Relaxed structures from a DFT study of these cases:
- Hf in place of one W atom in the top plane of the W(100) surface
- Hf in place of one W atom 1.5 Å below the W(100) surface
- Hf in place of one W atom 3.1 Å below the W(100) surface
- Hf in place of one W atom 4.6 Å below the W(100) surface

They can include metastable forms, forms that only their symmetry keeps from distorting, and reference structures, such as a clean host or a free molecule. Many lattices were held, and may come from another functional. Learned potentials proposed many of the starting structures, and made any amorphous part.

A slab (1 Hf and 55 W atoms), relaxed in rev-vdW-DF2 with the first 16 atoms held:
56
Lattice="8.9724 0 0 0 8.9724 0 0 0 23" pbc="T T F"
W 2.243 0 5.5
W 6.729 0 5.5
W 0 2.243 5.5
W 4.486 2.243 5.5
W 2.243 4.486 5.5
W 6.729 4.486 5.5
W 0 6.729 5.5
W 4.486 6.729 5.5
W 0 0 7.086
W 4.486 0 7.086
W 2.243 2.243 7.086
W 6.729 2.243 7.086
W 0 4.486 7.086
W 4.486 4.486 7.086
W 2.243 6.729 7.086
W 6.729 6.729 7.086
W 2.246 0.001 8.66
W 6.731 0 8.661
W 0.001 2.243 8.671
W 4.487 2.243 8.668
W 2.246 4.485 8.66
W 6.731 4.486 8.661
W 4.483 6.729 8.666
W 8.97 6.729 8.661
W 4.487 0.003 10.245
W 2.248 2.243 10.244
W 6.73 2.243 10.24
W 4.487 4.483 10.245
W 2.24 6.729 10.249
W 0.002 0.002 10.251
W 0.002 4.485 10.251
W 6.724 6.729 10.252
W 2.259 0.006 11.813
W 0.001 2.243 11.836
W 4.472 2.243 11.846
W 2.259 4.48 11.813
W 6.74 4.489 11.816
W 4.462 6.729 11.823
W 8.955 6.729 11.816
W 6.74 8.97 11.816
W 2.225 2.243 13.445
W 6.7 2.243 13.387
W 0.039 4.494 13.425
W 4.51 4.497 13.425
W 2.195 6.729 13.422
W 6.687 6.729 13.431
W 0.039 8.965 13.425
W 4.51 8.962 13.425
W 2.419 0.005 14.854
W 6.973 0.037 14.887
W 8.706 2.243 14.905
W 6.973 4.45 14.887
W 2.419 4.481 14.854
W 4.251 6.729 14.877
W 8.721 6.729 14.893
Hf 4.44 2.243 15.198

A slab (1 Hf and 55 W atoms), relaxed in rev-vdW-DF2 with the first 16 atoms held:
56
Lattice="8.9724 0 0 0 8.9724 0 0 0 23" pbc="T T F"
W 2.243 0 5.5
W 6.729 0 5.5
W 0 2.243 5.5
W 4.486 2.243 5.5
W 2.243 4.486 5.5
W 6.729 4.486 5.5
W 0 6.729 5.5
W 4.486 6.729 5.5
W 0 0 7.086
W 4.486 0 7.086
W 2.243 2.243 7.086
W 6.729 2.243 7.086
W 0 4.486 7.086
W 4.486 4.486 7.086
W 2.243 6.729 7.086
W 6.729 6.729 7.086
W 2.242 0 8.658
W 6.73 0.001 8.665
W 0 2.242 8.659
W 4.483 2.245 8.654
W 2.246 4.483 8.654
W 6.732 4.484 8.662
W 0.001 6.729 8.665
W 4.484 6.732 8.661
W 4.483 0.003 10.249
W 6.73 2.241 10.248
W 0.003 4.483 10.249
W 4.492 4.492 10.239
W 2.24 6.73 10.248
W 6.73 6.73 10.245
W 8.97 8.969 10.25
W 2.243 2.243 10.266
W 8.957 2.248 11.823
W 4.487 2.25 11.803
W 2.253 4.488 11.803
W 6.757 4.488 11.811
W 8.949 6.727 11.827
W 4.486 6.758 11.81
W 2.251 8.957 11.821
W 6.73 8.952 11.827
W 0.013 0.004 13.42
W 6.696 2.232 13.382
W 4.52 4.517 13.385
W 2.231 6.698 13.38
W 6.69 6.698 13.433
W 4.485 0.044 13.457
W 0.046 4.485 13.455
Hf 2.239 2.24 13.568
W 8.645 2.252 14.945
W 4.598 2.539 14.943
W 6.918 4.353 14.913
W 2.553 4.607 14.948
W 8.782 6.848 14.899
W 4.336 6.897 14.912
W 2.264 8.654 14.942
W 6.888 8.825 14.895

A slab (1 Hf and 55 W atoms), relaxed in rev-vdW-DF2 with the first 16 atoms held:
56
Lattice="8.9724 0 0 0 8.9724 0 0 0 23" pbc="T T F"
W 2.243 0 5.5
W 6.729 0 5.5
W 0 2.243 5.5
W 4.486 2.243 5.5
W 2.243 4.486 5.5
W 6.729 4.486 5.5
W 0 6.729 5.5
W 4.486 6.729 5.5
W 0 0 7.086
W 4.486 0 7.086
W 2.243 2.243 7.086
W 6.729 2.243 7.086
W 0 4.486 7.086
W 4.486 4.486 7.086
W 2.243 6.729 7.086
W 6.729 6.729 7.086
W 2.246 0 8.676
W 6.73 0 8.663
W 4.486 2.24 8.664
W 8.967 2.24 8.663
W 2.245 4.486 8.671
W 6.731 4.486 8.673
W 4.486 6.733 8.664
W 8.967 6.733 8.663
W 2.241 2.213 10.238
W 4.521 4.486 10.234
W 8.944 4.486 10.234
W 2.241 6.76 10.238
W 4.494 0 10.256
W 8.965 0 10.255
W 6.729 2.236 10.254
W 6.729 6.737 10.254
W 2.256 0 11.837
W 6.74 0 11.826
W 4.472 2.242 11.832
W 8.956 2.24 11.831
W 6.747 4.486 11.83
W 4.472 6.73 11.832
W 8.956 6.732 11.831
Hf 2.262 4.486 11.854
W 0.026 0 13.432
W 4.526 0 13.439
W 6.693 2.236 13.433
W 6.693 6.737 13.433
W 2.21 2.214 13.47
W 0.007 4.486 13.462
W 4.564 4.486 13.468
W 2.21 6.759 13.47
W 2.491 -0.001 14.927
W 6.965 0.001 14.912
W 4.265 2.231 14.918
W 8.714 2.228 14.916
W 2.511 4.486 14.926
W 6.957 4.487 14.917
W 4.264 6.74 14.918
W 8.714 6.746 14.916

A slab (1 Hf and 55 W atoms), relaxed in rev-vdW-DF2 with the first 16 atoms held:
56
Lattice="8.9724 0 0 0 8.9724 0 0 0 23" pbc="T T F"
W 2.243 0 5.5
W 6.729 0 5.5
W 0 2.243 5.5
W 4.486 2.243 5.5
W 2.243 4.486 5.5
W 6.729 4.486 5.5
W 0 6.729 5.5
W 4.486 6.729 5.5
W 0 0 7.086
W 4.486 0 7.086
W 2.243 2.243 7.086
W 6.729 2.243 7.086
W 0 4.486 7.086
W 4.486 4.486 7.086
W 2.243 6.729 7.086
W 6.729 6.729 7.086
W 2.245 0.03 8.653
W 6.731 0.006 8.667
W 4.491 2.243 8.668
W 8.964 2.243 8.669
W 2.245 4.456 8.653
W 6.731 4.48 8.667
W 4.513 6.729 8.653
W 8.941 6.729 8.655
W 4.492 0.005 10.261
W 8.969 0.005 10.26
W 2.243 2.243 10.26
W 6.728 2.243 10.258
W 4.492 4.482 10.261
W 8.97 4.481 10.26
Hf 2.241 6.729 10.267
W 6.726 6.729 10.259
W 6.746 0.008 11.834
W 4.478 2.243 11.836
W 8.951 2.243 11.836
W 6.746 4.479 11.834
W 2.26 0.034 11.857
W 2.26 4.452 11.857
W 4.501 6.729 11.857
W 8.922 6.729 11.854
W 0.04 0.003 13.445
W 4.533 0.003 13.444
W 2.204 2.243 13.442
W 6.691 2.243 13.439
W 0.04 4.484 13.445
W 4.533 4.483 13.444
W 2.2 6.729 13.445
W 6.694 6.729 13.434
W 4.237 2.243 14.92
W 8.718 2.243 14.915
W 2.511 4.495 14.931
W 6.983 4.489 14.916
W 4.217 6.729 14.928
W 8.713 6.729 14.931
W 2.511 8.964 14.931
W 6.983 8.969 14.916
